Relaxed structures from a DFT study of CH3C(O)NCH adsorbed on Cu(111)

They can include metastable forms and reference structures, such as a clean host or a free molecule. Learned potentials proposed many of the starting structures, and made any amorphous part.

A slab (C3Cu64H4NO), relaxed in rev-vdW-DF2 with the first 32 atoms held:
73
Lattice="10.2041 0 0 -5.102 8.837 0 0 0 25" pbc="T T F"
Cu 1.276 0.736 6
Cu 3.826 0.736 6
Cu 6.378 0.736 6
Cu 8.929 0.736 6
Cu 0 2.946 6
Cu 2.551 2.946 6
Cu 5.102 2.946 6
Cu 7.653 2.946 6
Cu -1.276 5.155 6
Cu 1.275 5.155 6
Cu 3.826 5.155 6
Cu 6.378 5.155 6
Cu -2.551 7.364 6
Cu 0 7.364 6
Cu 2.551 7.364 6
Cu 5.102 7.364 6
Cu 0 0 8.083
Cu 2.551 0 8.083
Cu 5.102 0 8.083
Cu 7.653 0 8.083
Cu -1.276 2.209 8.083
Cu 1.275 2.209 8.083
Cu 3.826 2.209 8.083
Cu 6.378 2.209 8.083
Cu -2.551 4.418 8.083
Cu 0 4.418 8.083
Cu 2.551 4.418 8.083
Cu 5.102 4.418 8.083
Cu -3.827 6.628 8.083
Cu -1.276 6.628 8.083
Cu 1.276 6.628 8.083
Cu 3.826 6.628 8.083
Cu -0.029 1.491 10.136
Cu -1.308 3.692 10.136
Cu 1.248 3.696 10.136
Cu -2.574 5.906 10.138
Cu 2.514 5.908 10.135
Cu 5.068 5.908 10.148
Cu -3.858 8.118 10.143
Cu 3.794 8.118 10.141
Cu 2.541 1.479 10.168
Cu 5.064 1.503 10.162
Cu 7.607 1.485 10.153
Cu 3.816 3.693 10.169
Cu 6.341 3.704 10.153
Cu -0.029 5.925 10.168
Cu -1.294 8.109 10.173
Cu 1.219 8.129 10.193
Cu 3.737 0.706 12.226
Cu 1.219 0.757 12.205
Cu 6.385 0.798 12.229
Cu 8.903 0.757 12.204
Cu -0.034 2.96 12.204
Cu 2.502 2.974 12.198
Cu 7.642 2.985 12.202
Cu -1.329 5.142 12.184
Cu 1.253 5.149 12.196
Cu 3.778 5.211 12.209
Cu 6.346 5.231 12.195
Cu -2.626 7.366 12.187
Cu 2.527 7.383 12.187
Cu 5.054 7.401 12.22
Cu 5.08 3.092 12.291
Cu -0.052 7.295 12.312
C 5.56 2.042 13.835
N 4.928 0.843 13.86
O -0.156 7.499 14.452
H 6.211 2.276 14.696
C -0.047 8.686 14.816
C 5.308 0.224 16.243
H 6.336 0.613 16.341
H 4.624 1.02 16.568
H 0.1 8.178 16.881

A slab (C3Cu64H4NO), relaxed in rev-vdW-DF2 with the first 32 atoms held:
73
Lattice="10.2041 0 0 -5.102 8.837 0 0 0 25" pbc="T T F"
Cu 1.276 0.736 6
Cu 3.826 0.736 6
Cu 6.378 0.736 6
Cu 8.929 0.736 6
Cu 0 2.946 6
Cu 2.551 2.946 6
Cu 5.102 2.946 6
Cu 7.653 2.946 6
Cu -1.276 5.155 6
Cu 1.275 5.155 6
Cu 3.826 5.155 6
Cu 6.378 5.155 6
Cu -2.551 7.364 6
Cu 0 7.364 6
Cu 2.551 7.364 6
Cu 5.102 7.364 6
Cu 0 0 8.083
Cu 2.551 0 8.083
Cu 5.102 0 8.083
Cu 7.653 0 8.083
Cu -1.276 2.209 8.083
Cu 1.275 2.209 8.083
Cu 3.826 2.209 8.083
Cu 6.378 2.209 8.083
Cu -2.551 4.418 8.083
Cu 0 4.418 8.083
Cu 2.551 4.418 8.083
Cu 5.102 4.418 8.083
Cu -3.827 6.628 8.083
Cu -1.276 6.628 8.083
Cu 1.276 6.628 8.083
Cu 3.826 6.628 8.083
Cu -0.036 1.485 10.142
Cu 2.521 1.49 10.134
Cu 5.074 1.491 10.14
Cu -1.308 3.699 10.147
Cu 1.247 3.702 10.143
Cu 3.798 3.699 10.131
Cu -2.586 5.91 10.145
Cu -0.029 5.911 10.147
Cu -1.312 8.124 10.137
Cu 7.627 1.486 10.152
Cu 6.344 3.706 10.15
Cu 2.519 5.927 10.166
Cu 5.074 5.937 10.165
Cu -3.875 8.113 10.156
Cu 1.263 8.113 10.174
Cu 3.794 8.101 10.206
Cu 3.802 5.139 12.149
Cu 1.259 0.793 12.165
Cu 3.788 0.767 12.199
Cu 6.33 0.784 12.198
Cu 8.896 0.777 12.215
Cu -0.039 2.97 12.208
Cu 2.517 2.969 12.204
Cu 5.065 2.967 12.212
Cu 7.615 2.97 12.211
Cu -1.317 5.17 12.208
Cu 1.22 5.151 12.193
Cu 6.347 5.17 12.211
Cu -2.573 7.383 12.193
Cu -0.074 7.391 12.178
Cu 2.491 7.393 12.306
Cu 5.1 7.387 12.355
O 2.161 6.897 14.257
C 5.013 7.799 14.261
H -4.507 8.563 14.666
C 3.108 6.56 15.03
N 4.231 7.29 15.139
H 3.087 4.458 15.229
C 2.971 5.341 15.886
H 1.963 5.291 16.319
H 3.734 5.306 16.671

A slab (C3Cu64H4NO), relaxed in rev-vdW-DF2 with the first 32 atoms held:
73
Lattice="10.2041 0 0 -5.102 8.837 0 0 0 25" pbc="T T F"
Cu 1.276 0.736 6
Cu 3.826 0.736 6
Cu 6.378 0.736 6
Cu 8.929 0.736 6
Cu 0 2.946 6
Cu 2.551 2.946 6
Cu 5.102 2.946 6
Cu 7.653 2.946 6
Cu -1.276 5.155 6
Cu 1.275 5.155 6
Cu 3.826 5.155 6
Cu 6.378 5.155 6
Cu -2.551 7.364 6
Cu 0 7.364 6
Cu 2.551 7.364 6
Cu 5.102 7.364 6
Cu 0 0 8.083
Cu 2.551 0 8.083
Cu 5.102 0 8.083
Cu 7.653 0 8.083
Cu -1.276 2.209 8.083
Cu 1.275 2.209 8.083
Cu 3.826 2.209 8.083
Cu 6.378 2.209 8.083
Cu -2.551 4.418 8.083
Cu 0 4.418 8.083
Cu 2.551 4.418 8.083
Cu 5.102 4.418 8.083
Cu -3.827 6.628 8.083
Cu -1.276 6.628 8.083
Cu 1.276 6.628 8.083
Cu 3.826 6.628 8.083
Cu -0.032 1.486 10.143
Cu 2.524 1.487 10.14
Cu 5.081 1.487 10.133
Cu 7.626 1.491 10.144
Cu -1.309 3.7 10.145
Cu 1.242 3.696 10.148
Cu -0.035 5.91 10.143
Cu 2.519 5.909 10.146
Cu 5.071 5.907 10.13
Cu 1.252 8.122 10.137
Cu 3.801 3.699 10.151
Cu 6.345 3.716 10.166
Cu -2.596 5.924 10.186
Cu -3.854 8.1 10.185
Cu -1.326 8.11 10.175
Cu 3.817 8.105 10.168
Cu 8.897 0.749 12.206
Cu 1.239 0.797 12.177
Cu 3.817 0.801 12.187
Cu 6.354 0.761 12.207
Cu 5.058 2.945 12.204
Cu -0.045 2.965 12.217
Cu 2.505 2.969 12.215
Cu 7.616 2.968 12.206
Cu -1.293 5.162 12.187
Cu 1.231 5.173 12.214
Cu 3.738 5.15 12.192
Cu 0.009 7.389 12.191
Cu 2.507 7.388 12.216
Cu 6.269 5.138 12.26
Cu 5.028 7.338 12.276
Cu -2.481 7.466 12.319
C 5.926 6.275 13.859
N -3.254 7.082 14.103
H 5.345 5.957 14.742
H 3.055 0.54 15.004
H -0.923 8.023 15.13
C -2.978 7.505 15.461
C -1.83 8.46 15.578
O -3.642 7.097 16.392
H -1.654 8.71 16.629

A slab (C3Cu64H4NO), relaxed in rev-vdW-DF2 with the first 32 atoms held:
73
Lattice="10.2041 0 0 -5.102 8.837 0 0 0 25" pbc="T T F"
Cu 1.276 0.736 6
Cu 3.826 0.736 6
Cu 6.378 0.736 6
Cu 8.929 0.736 6
Cu 0 2.946 6
Cu 2.551 2.946 6
Cu 5.102 2.946 6
Cu 7.653 2.946 6
Cu -1.276 5.155 6
Cu 1.275 5.155 6
Cu 3.826 5.155 6
Cu 6.378 5.155 6
Cu -2.551 7.364 6
Cu 0 7.364 6
Cu 2.551 7.364 6
Cu 5.102 7.364 6
Cu 0 0 8.083
Cu 2.551 0 8.083
Cu 5.102 0 8.083
Cu 7.653 0 8.083
Cu -1.276 2.209 8.083
Cu 1.275 2.209 8.083
Cu 3.826 2.209 8.083
Cu 6.378 2.209 8.083
Cu -2.551 4.418 8.083
Cu 0 4.418 8.083
Cu 2.551 4.418 8.083
Cu 5.102 4.418 8.083
Cu -3.827 6.628 8.083
Cu -1.276 6.628 8.083
Cu 1.276 6.628 8.083
Cu 3.826 6.628 8.083
Cu 2.51 1.492 10.139
Cu 5.073 1.493 10.149
Cu 7.631 1.493 10.142
Cu 1.233 3.698 10.143
Cu 3.796 3.699 10.146
Cu 6.355 3.7 10.147
Cu 5.071 5.909 10.134
Cu -3.863 8.114 10.126
Cu 3.795 8.115 10.13
Cu -0.037 1.499 10.158
Cu -1.282 3.71 10.187
Cu -2.563 5.899 10.162
Cu -0.023 5.92 10.182
Cu 2.508 5.903 10.16
Cu -1.294 8.111 10.168
Cu 1.229 8.114 10.181
Cu 1.248 0.711 12.186
Cu 8.877 0.728 12.196
Cu 3.777 0.802 12.194
Cu 6.351 0.8 12.202
Cu 2.535 2.967 12.2
Cu 5.071 2.982 12.217
Cu 7.615 2.964 12.199
Cu -1.368 5.246 12.24
Cu 1.297 5.167 12.221
Cu 3.81 5.181 12.207
Cu 6.324 5.18 12.202
Cu -2.628 7.41 12.187
Cu 2.529 7.395 12.189
Cu 5.053 7.379 12.207
Cu -0.019 2.836 12.293
Cu -0.039 7.484 12.311
C 0.493 3.898 13.814
N -0.135 5.104 13.843
O -0.141 7.282 14.451
H 1.15 3.666 14.67
C 0.003 6.094 14.802
C 0.308 5.715 16.218
H 1.353 5.368 16.282
H -0.334 4.889 16.554
H 0.186 6.587 16.867

A slab (C3Cu64H4NO), relaxed in rev-vdW-DF2 with the first 32 atoms held:
73
Lattice="10.2041 0 0 -5.102 8.837 0 0 0 25" pbc="T T F"
Cu 1.276 0.736 6
Cu 3.826 0.736 6
Cu 6.378 0.736 6
Cu 8.929 0.736 6
Cu 0 2.946 6
Cu 2.551 2.946 6
Cu 5.102 2.946 6
Cu 7.653 2.946 6
Cu -1.276 5.155 6
Cu 1.275 5.155 6
Cu 3.826 5.155 6
Cu 6.378 5.155 6
Cu -2.551 7.364 6
Cu 0 7.364 6
Cu 2.551 7.364 6
Cu 5.102 7.364 6
Cu 0 0 8.083
Cu 2.551 0 8.083
Cu 5.102 0 8.083
Cu 7.653 0 8.083
Cu -1.276 2.209 8.083
Cu 1.275 2.209 8.083
Cu 3.826 2.209 8.083
Cu 6.378 2.209 8.083
Cu -2.551 4.418 8.083
Cu 0 4.418 8.083
Cu 2.551 4.418 8.083
Cu 5.102 4.418 8.083
Cu -3.827 6.628 8.083
Cu -1.276 6.628 8.083
Cu 1.276 6.628 8.083
Cu 3.826 6.628 8.083
Cu -0.035 1.479 10.138
Cu 2.541 1.509 10.132
Cu 5.092 1.497 10.139
Cu -1.315 3.698 10.13
Cu 6.339 3.705 10.148
Cu -2.59 5.902 10.141
Cu -0.031 5.899 10.146
Cu -1.312 8.115 10.143
Cu 1.246 8.115 10.146
Cu 7.646 1.473 10.172
Cu 1.275 3.683 10.178
Cu 3.779 3.684 10.196
Cu 2.527 5.908 10.155
Cu 5.061 5.933 10.192
Cu -3.87 8.112 10.151
Cu 3.808 8.114 10.169
Cu 1.361 0.806 12.08
Cu -0.071 3.008 12.135
Cu 3.855 0.752 12.174
Cu 6.345 0.755 12.223
Cu 5.077 2.966 12.22
Cu 7.609 2.959 12.206
Cu -1.33 5.171 12.212
Cu 1.223 5.183 12.21
Cu 3.774 5.159 12.213
Cu 6.329 5.179 12.221
Cu -2.575 7.356 12.181
Cu -0.047 7.375 12.211
Cu 2.463 7.359 12.202
Cu 8.857 0.711 12.307
Cu 2.517 2.984 12.446
Cu 5.01 7.357 12.392
N 0.75 0.735 13.898
C 4.86 8.651 13.896
O 1.956 2.543 14.509
C 1.168 1.623 14.848
H 4.325 8.471 14.846
C 0.664 1.51 16.255
H -0.408 1.769 16.283
H 0.763 0.481 16.631
H 1.214 2.201 16.901
